Relaxed surfaces of ZrO2 (I41/amd)

Miller indices refer to the conventional cell with roughly a = 4.0 Å, c = 10.5 Å. A slab's termination, or an adsorbate's site, needn't be the most stable one. Unless it was free, the lattice is the bulk crystal's, which may come from another functional.

A (101) slab (16 O and 8 Zr atoms), relaxed in r2SCAN:
24
Lattice="4.0137 0 0 -2.0069 5.7119 0 0 0 28.7263" pbc="T T F"
O 2.007 2.601 7.58
O 0 4.983 8.245
Zr 2.007 4.378 8.412
O 0 0.776 9.028
Zr 2.007 1.294 9.091
O 2.007 3.32 10.054
O 2.007 1 11.23
Zr 2.007 2.936 12.112
O 0 3.418 12.276
O 2.007 4.999 12.728
Zr 0 5.477 12.893
O 2.007 1.719 13.757
O 0 5.157 14.969
Zr 2.007 1.399 15.833
O 0 1.878 15.998
O 2.007 3.458 16.451
Zr 0 3.941 16.615
O 2.007 0.165 17.497
O 0 3.556 18.673
Zr 0 5.583 19.635
O 0 0.389 19.698
Zr 0 2.498 20.314
O 2.007 1.894 20.482
O 0 4.275 21.146

A (001) slab (12 O and 6 Zr atoms), relaxed in r2SCAN:
18
Lattice="4.0137 0 0 0 4.0137 0 0 0 29.4095" pbc="T T F"
O 0 0 7.52
Zr 0 2.007 8.066
O 2.007 2.007 8.564
O 0 2.007 10.158
Zr 2.007 2.007 10.687
O 2.007 0 11.215
O 2.007 2.007 12.847
Zr 2.007 0 13.368
O 0 0 13.887
O 2.007 0 15.523
Zr 0 0 16.042
O 0 2.007 16.563
O 0 0 18.194
Zr 0 2.007 18.723
O 2.007 2.007 19.252
O 0 2.007 20.846
Zr 2.007 2.007 21.343
O 2.007 0 21.889

A (213) slab (28 O and 14 Zr atoms), relaxed in r2SCAN:
42
Lattice="6.0542 0 0 1.3305 8.8757 0 0 0 26.9574" pbc="T T F"
O 3.041 7.856 7.611
O 4.705 0.053 7.973
Zr 4.725 7.544 8.591
Zr 1.7 8.599 8.892
O 1.692 4.172 9.226
O 4.672 5.517 9.289
O 6.773 7.062 9.575
O 3.727 8.373 10.045
Zr 3.405 4.126 10.19
Zr 6.543 5.226 10.42
O 0.286 0.945 10.621
O 3.279 2.214 11.008
O 5.35 3.734 11.116
O 2.415 5.161 11.514
Zr 2.118 0.64 11.72
Zr 5.163 1.921 12.039
O 6.258 6.249 12.302
O 4.03 0.283 12.607
O 3.169 7.754 12.794
O 0.977 1.733 13.048
Zr 2.043 6.114 13.359
Zr 5.11 7.334 13.598
O 4.845 2.84 13.909
O 3.983 5.694 14.163
O 1.792 4.289 14.351
O 6.948 7.199 14.655
Zr 0.659 2.651 14.919
Zr 3.705 3.933 15.237
O 4.738 8.287 15.443
O 0.473 0.838 15.842
O 2.543 2.358 15.949
O 5.536 3.627 16.336
Zr 6.664 8.222 16.537
Zr 2.418 0.447 16.767
O 3.425 5.075 16.913
O 6.433 6.386 17.382
O 4.13 0.401 17.731
O 2.481 7.931 17.668
Zr 5.453 4.849 18.065
Zr 2.427 5.905 18.366
O 1.117 4.519 18.985
O 4.112 5.593 19.346

A (102) slab (28 O and 14 Zr atoms), relaxed in r2SCAN:
42
Lattice="4.0137 0 0 0 13.3728 0 0 0 27.2161" pbc="T T F"
O 0 7.085 7.617
O 2.007 4.968 8.509
Zr 0 5.442 8.769
Zr 0 8.548 8.89
O 2.007 9.176 8.907
O 2.007 12.506 9.209
O 0 10.366 10.129
O 0 7.054 10.179
Zr 2.007 10.845 10.312
Zr 2.007 0.607 10.502
O 0 1.236 10.499
O 0 4.517 10.725
O 2.007 2.415 11.734
O 2.007 12.521 11.798
Zr 0 2.881 11.954
Zr 0 6.128 12.085
O 2.007 6.568 12.333
O 2.007 9.967 12.284
O 0 4.529 13.342
O 0 7.919 13.274
Zr 2.007 8.345 13.536
Zr 2.007 11.565 13.68
O 0 2.008 13.874
O 0 11.991 13.942
O 2.007 9.943 14.932
O 2.007 13.342 14.883
Zr 0 0.409 15.131
Zr 0 3.656 15.262
O 2.007 7.389 15.418
O 2.007 4.122 15.482
O 0 2.02 16.491
O 0 5.301 16.717
Zr 2.007 5.93 16.714
Zr 2.007 9.065 16.904
O 0 12.856 17.037
O 0 9.544 17.087
O 2.007 7.404 18.007
O 2.007 10.734 18.309
Zr 0 11.362 18.326
Zr 0 1.095 18.447
O 2.007 1.569 18.708
O 0 12.825 19.599

A (112) slab (20 O and 10 Zr atoms), relaxed in r2SCAN:
30
Lattice="5.6762 0 0 0 6.0542 0 0 0 27.0471" pbc="T T F"
O 4.366 1.364 7.567
O 5.568 4.391 7.567
Zr 5.501 0.042 8.563
Zr 4.433 3.069 8.563
O 0.014 2.077 9.66
O 4.243 5.104 9.66
O 2.808 2.956 9.925
O 1.449 5.983 9.925
Zr 1.491 1.78 11.031
Zr 2.767 4.807 11.031
O 2.868 0.633 12.035
O 1.389 3.66 12.035
O 0.048 1.496 12.531
O 4.209 4.523 12.531
Zr 4.308 0.366 13.524
Zr 5.625 3.393 13.524
O 4.209 2.264 14.516
O 0.048 5.291 14.516
O 2.868 0.099 15.012
O 1.389 3.126 15.012
Zr 2.767 1.979 16.016
Zr 1.491 5.007 16.016
O 1.449 0.803 17.122
O 2.808 3.831 17.122
O 4.243 1.683 17.387
O 0.014 4.71 17.387
Zr 5.501 0.691 18.485
Zr 4.433 3.718 18.485
O 5.568 2.396 19.48
O 4.366 5.423 19.48

A (100) slab (24 O and 12 Zr atoms), relaxed in r2SCAN:
36
Lattice="4.0137 0 0 0 10.6955 0 0 0 25.0343" pbc="T T F"
O 2.007 0.471 7.307
O 0 2.203 7.307
O 2.007 4.655 7.513
O 0 8.714 7.513
Zr 2.007 2.71 7.629
Zr 0 10.659 7.629
Zr 2.007 5.341 9.393
O 0 5.878 9.44
O 2.007 7.492 9.44
Zr 0 8.028 9.393
O 2.007 3.045 9.55
O 0 10.324 9.55
O 2.007 4.789 11.453
O 0 8.581 11.453
Zr 0 0.011 11.609
O 2.007 0.515 11.609
O 0 2.158 11.609
Zr 2.007 2.663 11.609
Zr 2.007 5.358 13.425
O 0 5.863 13.426
O 2.007 7.506 13.426
Zr 0 8.011 13.425
O 2.007 3.233 13.582
O 0 10.136 13.582
O 2.007 4.977 15.484
O 0 8.393 15.484
O 2.007 0.53 15.594
O 0 2.144 15.594
Zr 2.007 2.681 15.642
Zr 0 10.689 15.642
Zr 2.007 5.311 17.406
Zr 0 8.058 17.406
O 2.007 3.366 17.521
O 0 10.003 17.521
O 0 5.819 17.727
O 2.007 7.551 17.727
